Relaxed structures from a DFT study of Hf(HN(CH3)2)Cp(NH) adsorbed on Hf/N-terminated HfN(100)

They can include metastable forms and reference structures, such as a clean host or a free molecule. Learned potentials proposed many of the starting structures, and made any amorphous part.

A slab (C7H13Hf61N62), relaxed in rev-vdW-DF2 with the first 60 atoms held:
143
Lattice="13.205 0 0 -6.2141 11.6514 0 0 0 25" pbc="T T F"
N 0.01 0 6
Hf 8.166 0.388 6
N 3.117 0.777 6
Hf 11.273 1.165 6
N 6.224 1.554 6
Hf 1.175 1.942 6
N 9.331 2.33 6
Hf 4.282 2.719 6
N -0.767 3.107 6
Hf 7.389 3.495 6
N 2.34 3.884 6
Hf 10.496 4.272 6
N 5.447 4.661 6
Hf 0.398 5.049 6
N 8.554 5.437 6
Hf 3.505 5.826 6
N -1.544 6.214 6
Hf 6.613 6.603 6
N 1.563 6.991 6
Hf -3.485 7.379 6
N 4.671 7.768 6
Hf -0.378 8.156 6
N 7.778 8.544 6
Hf 2.729 8.933 6
N -2.32 9.321 6
Hf 5.836 9.71 6
N 0.787 10.098 6
Hf -4.262 10.486 6
N 3.894 10.875 6
Hf -1.155 11.263 6
Hf 0.01 0 8.265
N 8.166 0.388 8.265
Hf 3.117 0.777 8.265
N 11.273 1.165 8.265
Hf 6.224 1.554 8.265
N 1.175 1.942 8.265
Hf 9.331 2.33 8.265
N 4.282 2.719 8.265
Hf -0.767 3.107 8.265
N 7.389 3.495 8.265
Hf 2.34 3.884 8.265
N 10.496 4.272 8.265
Hf 5.447 4.661 8.265
N 0.398 5.049 8.265
Hf 8.554 5.437 8.265
N 3.505 5.826 8.265
Hf -1.544 6.214 8.265
N 6.613 6.603 8.265
Hf 1.563 6.991 8.265
N -3.485 7.379 8.265
Hf 4.671 7.768 8.265
N -0.378 8.156 8.265
Hf 7.778 8.544 8.265
N 2.729 8.933 8.265
Hf -2.32 9.321 8.265
N 5.836 9.71 8.265
Hf 0.787 10.098 8.265
N -4.262 10.486 8.265
Hf 3.894 10.875 8.265
N -1.155 11.263 8.265
Hf 8.158 0.388 10.535
Hf 11.27 1.16 10.527
Hf 1.181 1.942 10.519
Hf 7.372 3.495 10.525
Hf 10.497 4.272 10.527
Hf 0.4 5.042 10.53
Hf 3.513 5.804 10.515
Hf 6.598 6.581 10.53
Hf -3.484 7.378 10.525
Hf -0.381 8.15 10.524
Hf 2.728 8.929 10.526
Hf 5.837 9.709 10.521
Hf -4.257 10.496 10.53
Hf -1.156 11.275 10.531
N 0.012 0.001 10.565
N 3.124 0.791 10.607
N 6.224 1.561 10.571
N 9.323 2.331 10.572
N -0.766 3.101 10.563
N 2.347 3.878 10.593
N 5.454 4.668 10.569
N 8.549 5.433 10.574
N -1.546 6.212 10.561
N 1.569 6.981 10.581
N 4.669 7.761 10.569
N 7.775 8.536 10.575
N -2.319 9.326 10.567
N 0.784 10.094 10.559
N 3.892 10.871 10.566
Hf 4.296 2.734 10.653
Hf 9.348 2.328 12.713
Hf -0.783 3.104 12.715
Hf 8.569 5.437 12.717
Hf -1.542 6.207 12.719
Hf 1.556 6.99 12.728
Hf 4.664 7.779 12.713
Hf 7.782 8.55 12.718
Hf -2.317 9.307 12.715
Hf 0.79 10.068 12.705
Hf 3.892 10.867 12.718
Hf 6.981 11.646 12.716
N 8.18 0.373 12.847
Hf 3.079 0.75 12.8
Hf 6.258 1.504 12.771
N 1.136 1.929 12.808
N 7.414 3.493 12.799
Hf 2.295 3.881 12.784
N 3.492 5.854 12.766
N 6.626 6.625 12.819
N -1.155 11.233 12.823
N 11.268 1.157 12.858
N 4.309 2.725 12.9
N 10.489 4.269 12.863
Hf 5.44 4.698 12.944
N 0.387 5.043 12.866
N -3.49 7.377 12.852
N -0.383 8.146 12.86
N 2.729 8.921 12.859
N 5.836 9.704 12.852
N -4.268 10.482 12.867
H 6.882 0.662 14.884
N 5.275 4.583 15.044
Hf 4.351 2.801 15.146
C 6.124 1.148 15.519
H 2.213 4.289 15.63
H -1.737 11.263 15.58
H 1.102 2.211 15.701
H 5.914 5.016 15.716
C 4.928 0.504 16.006
H 7.272 2.892 16.334
C 6.42 2.223 16.421
N 2.495 3.637 16.389
C 1.345 2.743 16.632
H 0.463 3.315 16.974
C 4.5 1.205 17.153
H 3.608 5.162 17.324
H 1.607 2.007 17.404
C 5.426 2.258 17.42
C 2.808 4.456 17.579
H 3.614 0.97 17.739
H 1.918 5.012 17.921
H 5.37 2.975 18.235
H 3.146 3.802 18.393

A slab (C7H13Hf61N62), relaxed in rev-vdW-DF2 with the first 60 atoms held:
143
Lattice="13.205 0 0 -6.2141 11.6514 0 0 0 25" pbc="T T F"
N 0.01 0 6
Hf 8.166 0.388 6
N 3.117 0.777 6
Hf 11.273 1.165 6
N 6.224 1.554 6
Hf 1.175 1.942 6
N 9.331 2.33 6
Hf 4.282 2.719 6
N -0.767 3.107 6
Hf 7.389 3.495 6
N 2.34 3.884 6
Hf 10.496 4.272 6
N 5.447 4.661 6
Hf 0.398 5.049 6
N 8.554 5.437 6
Hf 3.505 5.826 6
N -1.544 6.214 6
Hf 6.613 6.603 6
N 1.563 6.991 6
Hf -3.485 7.379 6
N 4.671 7.768 6
Hf -0.378 8.156 6
N 7.778 8.544 6
Hf 2.729 8.933 6
N -2.32 9.321 6
Hf 5.836 9.71 6
N 0.787 10.098 6
Hf -4.262 10.486 6
N 3.894 10.875 6
Hf -1.155 11.263 6
Hf 0.01 0 8.265
N 8.166 0.388 8.265
Hf 3.117 0.777 8.265
N 11.273 1.165 8.265
Hf 6.224 1.554 8.265
N 1.175 1.942 8.265
Hf 9.331 2.33 8.265
N 4.282 2.719 8.265
Hf -0.767 3.107 8.265
N 7.389 3.495 8.265
Hf 2.34 3.884 8.265
N 10.496 4.272 8.265
Hf 5.447 4.661 8.265
N 0.398 5.049 8.265
Hf 8.554 5.437 8.265
N 3.505 5.826 8.265
Hf -1.544 6.214 8.265
N 6.613 6.603 8.265
Hf 1.563 6.991 8.265
N -3.485 7.379 8.265
Hf 4.671 7.768 8.265
N -0.378 8.156 8.265
Hf 7.778 8.544 8.265
N 2.729 8.933 8.265
Hf -2.32 9.321 8.265
N 5.836 9.71 8.265
Hf 0.787 10.098 8.265
N -4.262 10.486 8.265
Hf 3.894 10.875 8.265
N -1.155 11.263 8.265
Hf 11.255 1.164 10.525
Hf 1.176 1.942 10.527
Hf 4.284 2.712 10.53
Hf 7.396 3.474 10.515
Hf 10.482 4.25 10.53
Hf 0.4 5.048 10.525
Hf 3.503 5.82 10.524
Hf 6.612 6.599 10.527
Hf -3.484 7.379 10.521
Hf -0.373 8.165 10.53
Hf 2.728 8.944 10.531
Hf 5.828 9.709 10.535
Hf -4.265 10.481 10.527
Hf -1.149 11.263 10.519
N 0.002 0.001 10.572
N 3.117 0.77 10.563
N 6.231 1.548 10.593
N 9.338 2.338 10.569
N -0.772 3.103 10.574
N 2.337 3.882 10.561
N 5.452 4.651 10.581
N 8.553 5.431 10.569
N -1.546 6.206 10.575
N 1.565 6.995 10.567
N 4.667 7.763 10.559
N 7.776 8.541 10.566
N -2.318 9.322 10.565
N 0.793 10.112 10.607
N 3.894 10.882 10.571
Hf 8.18 0.403 10.653
Hf 3.101 0.774 12.715
Hf -0.753 3.107 12.717
Hf 2.342 3.877 12.719
Hf 5.44 4.66 12.729
Hf 8.547 5.448 12.713
Hf -1.539 6.22 12.718
Hf 1.567 6.976 12.715
Hf 4.673 7.737 12.705
Hf 7.776 8.536 12.719
Hf -2.34 9.316 12.716
Hf -6.188 11.649 12.713
N 11.298 1.163 12.799
Hf 6.178 1.551 12.783
N 7.376 3.524 12.767
N 10.509 4.295 12.819
N 2.728 8.903 12.822
N 5.849 9.694 12.847
Hf 0.749 10.071 12.8
Hf 3.927 10.825 12.771
N -1.194 11.25 12.808
N 8.193 0.395 12.9
N 1.168 1.938 12.863
Hf 9.323 2.367 12.944
N 4.27 2.712 12.866
N 0.394 5.046 12.852
N 3.5 5.815 12.86
N 6.612 6.591 12.859
N -3.486 7.373 12.852
N -0.384 8.152 12.867
N -4.267 10.478 12.858
H 4.541 9.976 14.886
N 9.162 2.252 15.044
Hf 8.233 0.473 15.146
C 3.784 10.463 15.521
H 6.103 1.974 15.625
H 2.131 8.932 15.574
H 9.803 2.683 15.716
H -1.231 11.55 15.7
C 2.584 9.823 16.003
H 11.15 0.551 16.342
N 6.381 1.322 16.386
C 4.081 11.536 16.425
C 5.226 0.434 16.63
H 4.345 1.011 16.967
C 2.155 10.524 17.149
H 7.498 2.846 17.318
H -0.73 11.352 17.405
C 3.084 11.573 17.421
C 6.696 2.142 17.574
H 1.267 10.29 17.732
H 5.808 2.701 17.916
H 9.242 0.637 18.237
H 7.033 1.489 18.39

A slab (C7H13Hf61N62), relaxed in rev-vdW-DF2 with the first 60 atoms held:
143
Lattice="13.205 0 0 -6.2141 11.6514 0 0 0 25" pbc="T T F"
N 0.01 0 6
Hf 8.166 0.388 6
N 3.117 0.777 6
Hf 11.273 1.165 6
N 6.224 1.554 6
Hf 1.175 1.942 6
N 9.331 2.33 6
Hf 4.282 2.719 6
N -0.767 3.107 6
Hf 7.389 3.495 6
N 2.34 3.884 6
Hf 10.496 4.272 6
N 5.447 4.661 6
Hf 0.398 5.049 6
N 8.554 5.437 6
Hf 3.505 5.826 6
N -1.544 6.214 6
Hf 6.613 6.603 6
N 1.563 6.991 6
Hf -3.485 7.379 6
N 4.671 7.768 6
Hf -0.378 8.156 6
N 7.778 8.544 6
Hf 2.729 8.933 6
N -2.32 9.321 6
Hf 5.836 9.71 6
N 0.787 10.098 6
Hf -4.262 10.486 6
N 3.894 10.875 6
Hf -1.155 11.263 6
Hf 0.01 0 8.265
N 8.166 0.388 8.265
Hf 3.117 0.777 8.265
N 11.273 1.165 8.265
Hf 6.224 1.554 8.265
N 1.175 1.942 8.265
Hf 9.331 2.33 8.265
N 4.282 2.719 8.265
Hf -0.767 3.107 8.265
N 7.389 3.495 8.265
Hf 2.34 3.884 8.265
N 10.496 4.272 8.265
Hf 5.447 4.661 8.265
N 0.398 5.049 8.265
Hf 8.554 5.437 8.265
N 3.505 5.826 8.265
Hf -1.544 6.214 8.265
N 6.613 6.603 8.265
Hf 1.563 6.991 8.265
N -3.485 7.379 8.265
Hf 4.671 7.768 8.265
N -0.378 8.156 8.265
Hf 7.778 8.544 8.265
N 2.729 8.933 8.265
Hf -2.32 9.321 8.265
N 5.836 9.71 8.265
Hf 0.787 10.098 8.265
N -4.262 10.486 8.265
Hf 3.894 10.875 8.265
N -1.155 11.263 8.265
Hf 8.167 0.388 10.528
Hf 11.281 1.168 10.537
Hf 1.175 1.954 10.53
Hf 4.278 2.723 10.534
Hf 7.389 3.492 10.527
Hf 10.513 4.281 10.526
Hf 3.504 5.819 10.521
Hf 6.617 6.604 10.524
Hf -3.463 7.366 10.528
Hf -0.38 8.133 10.515
Hf 2.73 8.926 10.529
Hf 5.835 9.707 10.525
Hf -4.264 10.485 10.522
Hf -1.152 11.267 10.526
N 0.013 0 10.556
N 3.114 0.778 10.569
N 6.226 1.554 10.561
N 9.338 2.336 10.571
N -0.766 3.114 10.571
N 2.329 3.892 10.605
N 5.45 4.663 10.566
Hf 0.378 5.052 10.649
N 8.562 5.435 10.575
N -1.555 6.217 10.573
N 1.559 6.976 10.591
N 4.67 7.762 10.561
N 7.787 8.539 10.571
N -2.316 9.319 10.571
N 0.784 10.088 10.568
N 3.894 10.876 10.567
Hf 3.123 0.768 12.718
Hf 6.221 1.555 12.719
Hf 9.311 2.32 12.715
Hf 5.465 4.659 12.718
Hf 8.547 5.433 12.717
Hf 4.693 7.769 12.712
Hf 7.778 8.544 12.717
Hf -2.322 9.338 12.712
Hf 0.787 10.114 12.71
Hf 3.896 10.867 12.719
Hf -6.193 11.622 12.704
N 11.264 1.142 12.844
N 1.187 1.913 12.819
Hf -0.774 3.044 12.774
Hf 2.394 3.875 12.802
N 10.479 4.258 12.797
N 3.546 5.83 12.809
Hf 1.6 7.01 12.767
N -3.501 7.392 12.825
N -0.368 8.188 12.776
N 8.168 0.386 12.855
N 4.292 2.717 12.876
N 7.398 3.493 12.86
N 0.375 5.045 12.886
N 6.623 6.602 12.856
N 2.732 8.929 12.872
N 5.838 9.704 12.858
N -4.258 10.48 12.857
N -1.148 11.262 12.859
Hf -1.549 6.252 12.954
H -0.994 1.995 14.883
N -1.329 6.205 15.046
Hf 0.309 5.032 15.136
H 1.805 8.288 15.369
C -0.535 2.771 15.517
H 3.499 6.526 15.526
H 1.624 2.13 15.586
H -2.086 6.276 15.731
C 0.822 2.727 16.011
H 0.256 8.1 16.242
H 10.865 3.833 16.319
C 1.34 7.946 16.308
C -1.279 3.612 16.411
C 3.085 6.26 16.509
N 1.622 6.498 16.482
H 3.291 5.195 16.678
H 1.771 8.531 17.141
C 0.89 3.55 17.152
H 3.571 6.865 17.296
C -0.406 4.094 17.408
H 1.261 6.248 17.411
H 1.786 3.73 17.744
H -0.676 4.764 18.223

A slab (C7H13Hf61N62), relaxed in rev-vdW-DF2 with the first 60 atoms held:
143
Lattice="13.205 0 0 -6.2141 11.6514 0 0 0 25" pbc="T T F"
N 0.01 0 6
Hf 8.166 0.388 6
N 3.117 0.777 6
Hf 11.273 1.165 6
N 6.224 1.554 6
Hf 1.175 1.942 6
N 9.331 2.33 6
Hf 4.282 2.719 6
N -0.767 3.107 6
Hf 7.389 3.495 6
N 2.34 3.884 6
Hf 10.496 4.272 6
N 5.447 4.661 6
Hf 0.398 5.049 6
N 8.554 5.437 6
Hf 3.505 5.826 6
N -1.544 6.214 6
Hf 6.613 6.603 6
N 1.563 6.991 6
Hf -3.485 7.379 6
N 4.671 7.768 6
Hf -0.378 8.156 6
N 7.778 8.544 6
Hf 2.729 8.933 6
N -2.32 9.321 6
Hf 5.836 9.71 6
N 0.787 10.098 6
Hf -4.262 10.486 6
N 3.894 10.875 6
Hf -1.155 11.263 6
Hf 0.01 0 8.265
N 8.166 0.388 8.265
Hf 3.117 0.777 8.265
N 11.273 1.165 8.265
Hf 6.224 1.554 8.265
N 1.175 1.942 8.265
Hf 9.331 2.33 8.265
N 4.282 2.719 8.265
Hf -0.767 3.107 8.265
N 7.389 3.495 8.265
Hf 2.34 3.884 8.265
N 10.496 4.272 8.265
Hf 5.447 4.661 8.265
N 0.398 5.049 8.265
Hf 8.554 5.437 8.265
N 3.505 5.826 8.265
Hf -1.544 6.214 8.265
N 6.613 6.603 8.265
Hf 1.563 6.991 8.265
N -3.485 7.379 8.265
Hf 4.671 7.768 8.265
N -0.378 8.156 8.265
Hf 7.778 8.544 8.265
N 2.729 8.933 8.265
Hf -2.32 9.321 8.265
N 5.836 9.71 8.265
Hf 0.787 10.098 8.265
N -4.262 10.486 8.265
Hf 3.894 10.875 8.265
N -1.155 11.263 8.265
Hf 11.262 1.161 10.531
Hf 1.177 1.948 10.524
Hf 4.287 2.723 10.53
Hf 7.393 3.493 10.52
Hf 10.491 4.264 10.528
Hf 0.399 5.049 10.525
Hf 3.505 5.825 10.527
Hf 6.615 6.608 10.526
Hf -3.484 7.378 10.522
Hf -0.366 8.179 10.53
Hf 2.72 8.949 10.525
Hf 5.833 9.716 10.534
Hf -4.26 10.486 10.526
Hf -1.133 11.264 10.514
N 0.011 0.004 10.558
Hf 8.161 0.368 10.649
N 3.126 0.776 10.568
N 6.234 1.551 10.594
N 9.322 2.318 10.607
N -0.771 3.104 10.568
N 2.339 3.887 10.564
N 5.453 4.664 10.562
N 8.555 5.436 10.565
N -1.537 6.22 10.576
N 1.565 6.998 10.575
N 4.666 7.775 10.573
N 7.779 8.547 10.566
N -2.315 9.325 10.569
N 0.783 10.088 10.571
N 3.888 10.871 10.572
Hf 0.037 0.012 12.703
Hf 3.108 0.78 12.707
Hf -0.752 3.111 12.717
Hf 2.344 3.886 12.72
Hf 5.443 4.679 12.712
Hf 8.55 5.457 12.717
Hf -1.547 6.208 12.72
Hf 1.57 6.98 12.718
Hf 4.679 7.753 12.714
Hf 7.784 8.549 12.72
Hf -2.336 9.321 12.713
N 11.301 1.179 12.82
Hf 6.206 1.593 12.773
Hf 9.339 2.378 12.801
N 7.383 3.537 12.807
N -0.392 8.137 12.819
N 2.741 8.914 12.798
N 5.856 9.704 12.843
Hf 3.954 10.869 12.772
N -1.188 11.271 12.776
N 8.169 0.363 12.887
N 1.18 1.951 12.86
N 4.284 2.724 12.873
N 10.497 4.28 12.866
N 0.399 5.055 12.853
N 3.505 5.834 12.863
N 6.616 6.61 12.858
N -3.48 7.383 12.854
N -4.254 10.492 12.861
Hf 0.75 10.091 12.951
H 4.998 10.659 14.89
N 0.793 10.299 15.046
Hf 8.159 0.299 15.137
H 4.883 1.713 15.394
H 6.6 3.452 15.546
C 4.219 11.122 15.517
H 11.065 1.633 15.563
H 0.724 9.54 15.728
C 10.47 0.832 15.995
H 5.102 0.179 16.281
C 5.236 1.266 16.337
H 3.17 9.319 16.34
C 3.385 10.382 16.42
N 6.679 1.576 16.501
C 6.887 3.044 16.526
H 7.948 3.274 16.683
C 9.65 0.908 17.138
H 4.647 1.693 17.169
H 6.28 3.517 17.319
H 6.942 1.223 17.43
C 2.901 11.263 17.411
H 9.467 1.81 17.721
H 2.237 10.997 18.231
